Relaxed structures from a DFT study of W(NtBu)2(NMe2)2 adsorbed on β-Si3N4(0001) with 6.0 OH and 6.0 NH per nm²

They can include metastable forms and reference structures, such as a clean host or a free molecule. Learned potentials proposed many of the starting structures, and made any amorphous part.

A slab (H36N60O9Si45), relaxed in r2SCAN+rVV10 with the first 60 atoms held:
150
Lattice="13.1581 0 0 -6.5791 11.3953 0 0 0 25" pbc="T T F"
H 10.907 0.976 5
H 6.859 1.361 5
H 1.971 1.461 5
H 4.328 4.775 5
H 0.28 5.159 5
H 8.55 5.26 5
H -2.251 8.573 5
H 6.859 8.957 5
H 1.971 9.058 5
H 4.546 1.866 5.36
H -0.657 2.727 5.36
H 9.268 3.005 5.359
H -2.033 5.664 5.36
H 5.922 6.525 5.36
H 2.689 6.803 5.359
H 4.546 9.463 5.36
H -0.657 10.323 5.36
H -3.89 10.602 5.359
N 8.772 0 6.197
Si 10.487 0.212 6.197
Si 7.731 1.379 6.197
Si 1.52 2.207 6.197
N -0.203 2.392 6.197
N 4.609 2.426 6.197
N 8.752 2.779 6.197
N 2.193 3.798 6.197
Si 3.908 4.011 6.197
Si 1.152 5.177 6.197
Si 8.099 6.006 6.197
N -1.97 6.225 6.197
N 6.376 6.191 6.197
N 2.173 6.577 6.197
N -4.386 7.597 6.197
Si -2.672 7.809 6.197
Si 7.731 8.975 6.197
Si 1.52 9.804 6.197
N -0.203 9.989 6.197
N 4.609 10.023 6.197
N -4.406 10.375 6.197
N 4.386 0 7.649
N 10.985 1.02 7.649
N 1.97 1.372 7.649
N 6.782 1.406 7.649
Si 5.059 1.591 7.649
Si -1.152 2.42 7.649
Si 9.251 3.586 7.649
N -2.193 3.799 7.649
N 4.406 4.818 7.649
N 0.203 5.205 7.649
N 8.549 5.171 7.649
Si -1.52 5.389 7.649
Si 5.427 6.218 7.649
Si 2.672 7.384 7.649
N 4.386 7.597 7.649
N -2.173 8.617 7.649
N 1.97 8.969 7.649
N 6.782 9.003 7.649
Si 5.059 9.188 7.649
Si -1.152 10.017 7.649
Si -3.908 11.183 7.649
N 8.772 0.001 9.121
Si 10.494 0.194 9.098
Si 7.741 1.391 9.097
Si 1.508 2.209 9.099
N -0.219 2.392 9.103
N 4.614 2.415 9.1
N 8.768 2.789 9.098
N 2.189 3.8 9.123
Si 3.909 4.001 9.097
Si 1.157 5.191 9.096
Si 8.09 6.008 9.098
N -1.963 6.209 9.098
N 6.36 6.185 9.1
N 2.181 6.59 9.098
N -4.383 7.598 9.113
Si -2.664 7.798 9.101
Si 7.737 8.982 9.1
Si 1.501 9.808 9.097
N -0.223 9.999 9.101
N 4.613 10.002 9.101
N -4.4 10.39 9.099
N 6.799 1.432 10.549
N 0.215 5.226 10.546
N 8.554 5.182 10.539
N 1.938 8.975 10.549
N 6.793 8.985 10.542
N 10.996 0.99 10.551
N 1.959 1.385 10.558
Si 5.079 1.588 10.559
Si -1.167 2.4 10.562
Si 9.248 3.606 10.559
N 4.392 4.806 10.554
Si -1.51 5.39 10.563
Si 5.424 6.204 10.567
Si 2.663 7.409 10.555
N -2.159 8.593 10.551
Si 5.082 9.173 10.564
Si -1.171 10.006 10.566
Si -3.921 11.187 10.569
N 4.382 0.008 10.661
N -2.187 3.795 10.664
N 4.379 7.589 10.66
N 6.435 6.164 11.931
N -4.444 10.309 11.922
Si 10.47 0.214 12.016
Si 7.734 1.361 12.014
Si 1.53 2.214 12.002
N -0.171 2.417 11.98
N 4.565 2.454 11.97
N 8.762 2.731 11.961
Si 3.883 4.027 12
Si 1.141 5.168 12.006
Si 8.121 6.006 12.013
N -2.007 6.247 11.971
N 2.167 6.541 11.964
Si -2.692 7.834 12.028
Si 7.719 8.933 12.021
Si 1.533 9.817 12.016
N -0.168 10.024 11.967
N 4.567 10.037 11.962
N 8.776 7.584 12.144
N 8.772 0.001 12.152
N 2.179 3.803 12.155
H 4.099 1.814 12.612
H 9.526 2.652 12.631
H -0.472 3.161 12.611
H -2.491 5.629 12.623
H 2.949 6.463 12.611
H 4.144 9.413 12.647
H -0.484 10.722 12.639
H 5.98 6.448 12.791
H -3.981 10.569 12.785
H 11.852 1.404 13.204
H 6.031 1.991 13.214
H -0.574 5.749 13.229
H 1.846 8.032 13.227
O 10.941 1.083 13.317
O 2.082 1.341 13.29
O 6.747 1.343 13.316
H 8.42 4.24 13.268
O 4.36 4.928 13.3
O 0.171 5.128 13.322
O 8.649 5.181 13.322
O -2.206 8.658 13.345
O 6.773 8.929 13.347
H -1.294 8.973 13.259
O 2.044 8.978 13.321
H 6.083 9.605 13.3
H 1.933 1.745 14.149
H 3.885 4.73 14.112

The free adsorbate (C12H30N4W), relaxed in r2SCAN+rVV10:
47
C12H30N4W
W -0.175 0.506 -0.539
C 1.259 0.47 3.027
C -0.157 0.875 2.607
C -0.487 2.265 3.164
C -1.172 -0.148 3.13
N -0.236 0.928 1.174
H 1.987 1.181 2.632
H 1.498 -0.519 2.635
H 1.347 0.447 4.116
H -1.489 2.569 2.857
H -0.443 2.264 4.255
H 0.226 3.001 2.788
H -0.946 -1.138 2.732
H -2.18 0.126 2.813
H -1.149 -0.194 4.221
C -0.389 -3.403 -1.143
C 0.806 -2.488 -0.851
C 1.35 -2.772 0.552
C 1.908 -2.718 -1.892
N 0.371 -1.124 -0.947
H -1.184 -3.226 -0.418
H -0.783 -3.203 -2.141
H -0.092 -4.453 -1.09
H 2.193 -2.113 0.768
H 0.574 -2.593 1.298
H 1.685 -3.808 0.636
H 1.53 -2.511 -2.895
H 2.259 -3.752 -1.859
H 2.754 -2.057 -1.698
C -2.495 -0.015 -2.395
N -2.01 0.683 -1.219
C -3.04 1.513 -0.625
H -2.81 0.693 -3.173
H -1.719 -0.657 -2.807
H -3.365 -0.639 -2.145
H -3.373 2.292 -1.324
H -2.669 1.995 0.277
H -3.921 0.909 -0.363
C 1.879 1.435 -2.574
N 1.065 1.752 -1.416
C 1.277 3.115 -0.967
H 1.735 0.398 -2.869
H 2.945 1.59 -2.354
H 1.623 2.079 -3.426
H 0.995 3.836 -1.747
H 2.336 3.286 -0.727
H 0.684 3.323 -0.078
